Relaxed structures from a DFT study of Be on Al's site in GaAl7N8 (Cm)

They can include metastable forms and reference structures, such as a clean host or a free molecule. Learned potentials proposed many of the starting structures, and made any amorphous part.

A periodic cell (Al27BeGa4N32, charge +1), relaxed in HSE06:
64
Lattice="-5.0094 -6.2314 -5.3961 5.0094 -6.2314 5.3961 -5.0098 -6.2314 5.3975" pbc="T T T"
Al -5.025 -7.793 -2.665
Al -2.447 -3.171 -1.896
Al -7.521 -9.364 -1.782
N -4.387 -9.366 -1.834
Al -2.492 -9.355 -1.785
N -4.457 -6.227 -1.814
Al -2.556 -6.223 -1.814
Ga -0.094 -0.204 -0.078
Al -5.033 -12.455 0.002
N -1.958 -12.467 0.006
N -6.963 -12.427 0.036
Ga -5.002 -9.353 0.001
N -6.955 -9.341 0.014
N -1.891 -9.348 0.019
Al -5.01 -6.24 -0.025
N -1.978 -6.225 -0.012
N -1.957 -3.116 -0.046
Al -0.02 -3.138 -0.021
Al 0 -9.256 0.079
N -4.368 -10.948 0.902
Al -2.468 -10.895 0.942
N -4.391 -7.755 0.919
Al -2.506 -7.784 0.902
N 0.621 -7.696 0.854
Al -2.499 -4.676 0.901
N 0.594 -4.621 0.919
N 0.601 -1.603 0.934
Al -7.47 -10.851 1.004
N 0.705 -10.429 1.453
Al -0.008 -7.808 2.589
N -1.916 -14.057 2.694
N -6.915 -14.029 2.708
Al -5.016 -14.024 2.748
N -6.801 -10.955 2.729
Al -4.939 -10.926 2.694
N -1.878 -10.937 2.719
Al -4.998 -7.808 2.681
N -1.894 -7.798 2.704
N -1.907 -4.68 2.702
Al -0.005 -4.687 2.704
Be -0.156 -11.084 2.797
N 0.714 -9.572 2.918
N -4.355 -12.478 3.544
Al -2.465 -12.475 3.595
Al -2.479 -9.379 3.567
N -4.394 -9.344 3.597
N 0.572 -6.295 3.596
N -4.382 -6.231 3.595
Al -2.47 -6.234 3.609
Al 2.473 -6.248 3.579
N -4.427 -15.607 3.656
Ga -5.039 -12.406 5.344
N -1.896 -12.451 5.403
N -1.959 -9.342 5.393
Ga -0.096 -9.389 5.606
Al -2.499 -13.994 6.289
N 0.61 -10.952 6.341
Al -2.529 -10.928 6.302
Al -2.513 -7.768 6.322
N 0.59 -7.779 6.304
Al 2.487 -7.817 6.31
N -1.887 -14.017 8.094
N -1.913 -10.92 8.101
Al -0.018 -10.916 8.143

A periodic cell (Al27BeGa4N32, net moment 1 μB), relaxed in HSE06:
64
Lattice="-5.0094 -6.2314 -5.3961 5.0094 -6.2314 5.3961 -5.0098 -6.2314 5.3975" pbc="T T T"
Al -4.995 -7.746 -2.7
N -4.386 -9.328 -1.837
Al -2.487 -9.335 -1.807
N -4.425 -6.154 -1.844
Al -2.515 -6.221 -1.804
Al -2.491 -3.119 -1.803
N -6.914 -12.455 0.007
Ga 0.006 -12.436 0.039
Al 0.017 -9.361 0.045
N -6.966 -9.345 0.001
Ga -5.016 -9.329 -0.006
N -1.897 -9.34 -0.004
N -1.955 -6.227 -0.002
Ga -0.006 -6.229 0.004
N -1.905 -3.111 0.002
Al 0.002 -3.104 0.01
Al -2.511 -10.897 0.847
Al -7.515 -10.902 0.914
N -4.404 -10.927 0.907
Al -2.503 -7.788 0.904
N 0.619 -7.808 0.916
N -4.399 -7.74 0.909
Al -2.502 -4.666 0.908
N 0.614 -4.64 0.915
N 0.619 -1.58 0.919
N 0.603 -10.874 1.007
N -6.904 -14.005 2.704
Al -5.002 -14.029 2.696
N -1.893 -14.028 2.701
N -6.893 -10.907 2.703
Al -4.998 -10.903 2.697
N -2.143 -10.897 2.7
Be 0.428 -10.903 2.7
Al -5.006 -7.765 2.698
N -1.895 -7.782 2.702
Al 0.012 -7.831 2.694
N -1.893 -4.665 2.703
Al 0.011 -4.666 2.7
N 0.616 -9.415 3.517
N -4.42 -15.581 3.616
Al -2.513 -15.58 3.594
N -4.391 -12.465 3.561
Al -2.494 -12.507 3.621
N -4.43 -9.334 3.597
Al -2.53 -9.291 3.617
N -4.389 -6.217 3.579
Al -2.489 -6.22 3.598
N 0.588 -6.243 3.593
Al 2.495 -6.234 3.587
N -1.896 -12.46 5.402
Al 0.018 -12.43 5.363
Ga 0.007 -9.37 5.352
N -1.949 -9.342 5.395
Al 0.003 -6.24 5.396
N 3.059 -6.23 5.387
Al -2.497 -14.014 6.306
Al -2.5 -10.902 6.301
N 0.615 -10.926 6.322
Al -2.496 -7.783 6.305
N 0.61 -7.774 6.304
Al 2.506 -7.787 6.3
N -1.897 -14.017 8.101
N -1.903 -10.905 8.1
Al 0.003 -10.901 8.101

A periodic cell (Al27BeGa4N32, charge -1), relaxed in DD-RSH-CAM:
64
Lattice="-5.0094 -6.2314 -5.3961 5.0094 -6.2314 5.3961 -5.0098 -6.2314 5.3975" pbc="T T T"
Al -5.002 -7.753 -2.694
N -4.388 -9.341 -1.841
Al -2.488 -9.341 -1.798
N -4.437 -6.189 -1.825
Al -2.553 -6.209 -1.819
N -6.916 -12.457 0.008
Al -5.002 -12.462 0.006
Ga 0.004 -12.436 0.04
N -6.969 -9.352 0.005
Al 0.007 -9.368 0.039
Ga -5.01 -9.35 0.003
N -1.905 -9.341 0.002
N -1.959 -6.228 -0.01
N -1.907 -3.119 -0.006
Al -7.549 -10.907 0.934
N -4.378 -10.937 0.918
Al -2.463 -10.902 0.933
N -4.399 -7.75 0.917
Al -2.503 -7.788 0.902
N 0.617 -7.815 0.916
Al -2.502 -4.671 0.903
N 0.612 -4.643 0.917
N 0.616 -1.593 0.919
N 0.591 -10.871 0.983
N -6.91 -14.012 2.703
Al -5.004 -14.019 2.702
N -1.9 -14.03 2.698
N -6.882 -10.909 2.702
Al -4.991 -10.908 2.698
N -1.852 -10.898 2.7
Be -0.013 -10.89 2.696
Al -5.004 -7.787 2.705
N -1.901 -7.787 2.698
Al 0.006 -7.831 2.698
N -1.901 -4.67 2.703
Al 0.003 -4.672 2.698
N 0.602 -9.4 3.522
N -4.42 -15.582 3.609
Al -2.513 -15.576 3.598
N -4.365 -12.464 3.553
Al -2.445 -12.438 3.579
Al -2.476 -9.37 3.577
Al 2.485 -9.37 3.579
N -4.4 -9.347 3.593
N -4.389 -6.228 3.57
Al -2.489 -6.234 3.6
N 0.59 -6.241 3.593
Al 2.497 -6.238 3.597
Ga -5.01 -12.467 5.384
N -1.903 -12.462 5.402
Al 0.011 -12.446 5.363
Ga 0.004 -9.367 5.351
Al -5.003 -9.343 5.391
N -1.956 -9.348 5.397
N 3.053 -6.235 5.395
Al -2.499 -14.015 6.3
Al -2.499 -10.908 6.298
N 0.615 -10.936 6.323
Al -2.499 -7.788 6.3
N 0.61 -7.768 6.311
Al 2.507 -7.795 6.298
N -1.902 -14.023 8.1
N -1.904 -10.909 8.101
Al 0.002 -10.907 8.1

A periodic cell (Al27BeGa4N32, net moment 1 μB), relaxed in DD-RSH-CAM:
64
Lattice="-5.0094 -6.2314 -5.3961 5.0094 -6.2314 5.3961 -5.0098 -6.2314 5.3975" pbc="T T T"
Al -5.031 -7.857 -2.735
N -4.381 -9.364 -1.834
Al -2.479 -9.348 -1.801
Al -2.429 -6.237 -1.804
N -4.326 -6.456 -1.672
N -6.925 -12.453 0.014
Al -5.008 -12.462 0.006
Ga -0.008 -12.433 0.039
N -6.97 -9.351 0.009
Ga -5.013 -9.355 0.008
N -1.903 -9.338 0.001
N -1.931 -6.231 0.004
N -1.913 -3.122 -0.013
Al -7.55 -10.904 0.933
N -4.381 -10.939 0.921
Al -2.479 -10.903 0.909
N -4.395 -7.768 0.944
Al -2.497 -7.787 0.91
N 0.617 -7.813 0.918
Al -2.498 -4.673 0.905
N 0.612 -4.635 0.921
N 0.614 -1.592 0.913
N 0.576 -10.847 0.988
Be -0.149 -10.552 2.495
N -6.881 -14.027 2.696
Al -4.978 -14.024 2.687
N -1.901 -14.029 2.69
N -6.892 -10.917 2.705
Al -4.991 -10.906 2.694
N -1.826 -10.881 2.688
Al -5.007 -7.791 2.728
N -1.9 -7.783 2.704
Al 0.002 -7.792 2.697
N -1.897 -4.668 2.702
Al 0.003 -4.688 2.7
N -4.355 -12.459 3.546
N 0.587 -9.395 3.501
N -4.41 -15.578 3.602
Al -2.51 -15.58 3.601
Al -2.441 -12.437 3.576
N -4.402 -9.355 3.594
Al -2.49 -9.352 3.589
Al 2.483 -9.37 3.576
N -4.391 -6.225 3.581
Al -2.493 -6.227 3.604
N 0.594 -6.239 3.6
Al 2.501 -6.236 3.595
Ga -0.007 -9.37 5.348
Al -5.003 -15.572 5.403
Ga -4.986 -12.46 5.388
N -1.904 -12.456 5.403
Al -5.007 -9.348 5.384
N -1.958 -9.347 5.396
N 3.051 -6.234 5.395
Al -0.018 -12.465 5.474
Al -2.503 -14.019 6.304
Al -2.505 -10.898 6.306
N 0.615 -10.934 6.325
Al -2.497 -7.788 6.301
N 0.609 -7.774 6.293
Al 2.499 -7.797 6.284
N -1.904 -14.026 8.101
N -1.896 -10.912 8.099
Al 0.006 -10.904 8.109

A periodic cell (Al27BeGa4N32, charge +1), relaxed in DD-RSH-CAM:
64
Lattice="-5.0094 -6.2314 -5.3961 5.0094 -6.2314 5.3961 -5.0098 -6.2314 5.3975" pbc="T T T"
Al -5.025 -7.792 -2.666
Al -2.444 -3.171 -1.9
Al -7.521 -9.364 -1.781
N -4.385 -9.365 -1.837
Al -2.491 -9.355 -1.786
N -4.457 -6.227 -1.813
Al -2.556 -6.222 -1.813
Ga -0.098 -0.215 -0.085
Al -5.03 -12.456 0.003
N -6.963 -12.428 0.037
Ga -4.999 -9.353 -0.001
N -6.954 -9.34 0.014
N -1.891 -9.347 0.02
Al -5.011 -6.24 -0.024
N -1.979 -6.225 -0.012
N -1.957 -3.117 -0.046
Al -0.018 -3.142 -0.02
Al 0 -9.253 0.081
N -4.369 -10.95 0.904
Al -2.47 -10.897 0.942
N -4.391 -7.754 0.919
Al -2.508 -7.783 0.902
N 0.622 -7.697 0.855
Al -2.502 -4.678 0.901
N 0.595 -4.622 0.921
N 0.6 -1.607 0.935
Al -7.467 -10.848 1.005
N 0.71 -10.424 1.451
Al -0.007 -7.808 2.585
N -1.916 -14.056 2.694
N -6.915 -14.028 2.709
N -6.8 -10.954 2.728
Al -4.94 -10.928 2.693
N -1.879 -10.936 2.719
Al -4.997 -7.809 2.677
N -1.893 -7.798 2.703
N -1.907 -4.679 2.702
Al -0.005 -4.684 2.703
Al -5.016 -14.021 2.75
Be -0.151 -11.078 2.794
N 0.72 -9.568 2.915
N -4.355 -12.476 3.544
Al -2.465 -12.474 3.594
Al -2.48 -9.378 3.568
N -4.395 -9.345 3.596
N 0.572 -6.295 3.594
N -4.381 -6.234 3.591
Al -2.47 -6.234 3.609
Al 2.472 -6.249 3.578
N -4.427 -15.606 3.657
Ga -5.037 -12.407 5.346
N -1.897 -12.451 5.403
N -1.963 -9.342 5.395
N 3.048 -6.238 5.401
Ga -0.1 -9.387 5.62
Al -2.5 -13.994 6.288
N 0.609 -10.955 6.345
Al -2.53 -10.928 6.304
Al -2.516 -7.767 6.323
N 0.59 -7.776 6.309
Al 2.485 -7.818 6.31
N -1.885 -14.017 8.092
N -1.912 -10.921 8.102
Al -0.017 -10.918 8.147

A periodic cell (Al27BeGa4N32, net moment 1 μB), relaxed in DD-RSH-CAM:
64
Lattice="-5.0094 -6.2314 -5.3961 5.0094 -6.2314 5.3961 -5.0098 -6.2314 5.3975" pbc="T T T"
Al -4.994 -7.745 -2.699
N -4.384 -9.327 -1.841
Al -2.486 -9.337 -1.806
N -4.416 -6.157 -1.842
Al -2.511 -6.226 -1.803
Al -2.486 -3.113 -1.802
N -6.913 -12.456 0.004
Ga 0.01 -12.435 0.04
Al 0.018 -9.361 0.045
N -6.966 -9.345 -0.001
Ga -5.016 -9.328 -0.008
N -1.899 -9.341 0
N -1.956 -6.226 0
Ga -0.005 -6.231 0.007
N -1.905 -3.112 0.004
Al 0.002 -3.104 0.013
Al -2.522 -10.899 0.842
Al -7.511 -10.902 0.91
N -4.41 -10.93 0.907
Al -2.505 -7.786 0.905
N 0.619 -7.813 0.92
N -4.398 -7.739 0.911
Al -2.503 -4.667 0.911
N 0.614 -4.638 0.917
N 0.619 -1.582 0.922
N 0.613 -10.87 1.003
N -6.903 -14.01 2.702
Al -5.004 -14.03 2.697
N -1.894 -14.024 2.701
N -6.897 -10.905 2.704
Al -5.002 -10.904 2.697
N -2.174 -10.896 2.699
Be 0.459 -10.901 2.698
Al -5.007 -7.762 2.698
N -1.896 -7.787 2.702
Al 0.013 -7.832 2.696
N -1.892 -4.665 2.705
Al 0.011 -4.665 2.7
N 0.625 -9.412 3.516
N -4.419 -15.583 3.615
Al -2.513 -15.579 3.593
N -4.396 -12.467 3.56
Al -2.503 -12.51 3.623
N -4.437 -9.332 3.598
Al -2.541 -9.289 3.622
N -4.387 -6.217 3.577
Al -2.488 -6.222 3.596
N 0.59 -6.242 3.592
Al 2.496 -6.232 3.588
N -1.897 -12.459 5.4
Al 0.019 -12.431 5.362
Ga 0.01 -9.37 5.351
N -1.95 -9.341 5.395
Al 0.003 -6.241 5.394
N 3.058 -6.229 5.389
Al -2.498 -14.015 6.305
Al -2.501 -10.901 6.299
N 0.615 -10.929 6.321
Al -2.497 -7.782 6.305
N 0.611 -7.771 6.306
Al 2.505 -7.787 6.3
N -1.897 -14.013 8.098
N -1.901 -10.905 8.097
Al 0.005 -10.903 8.099
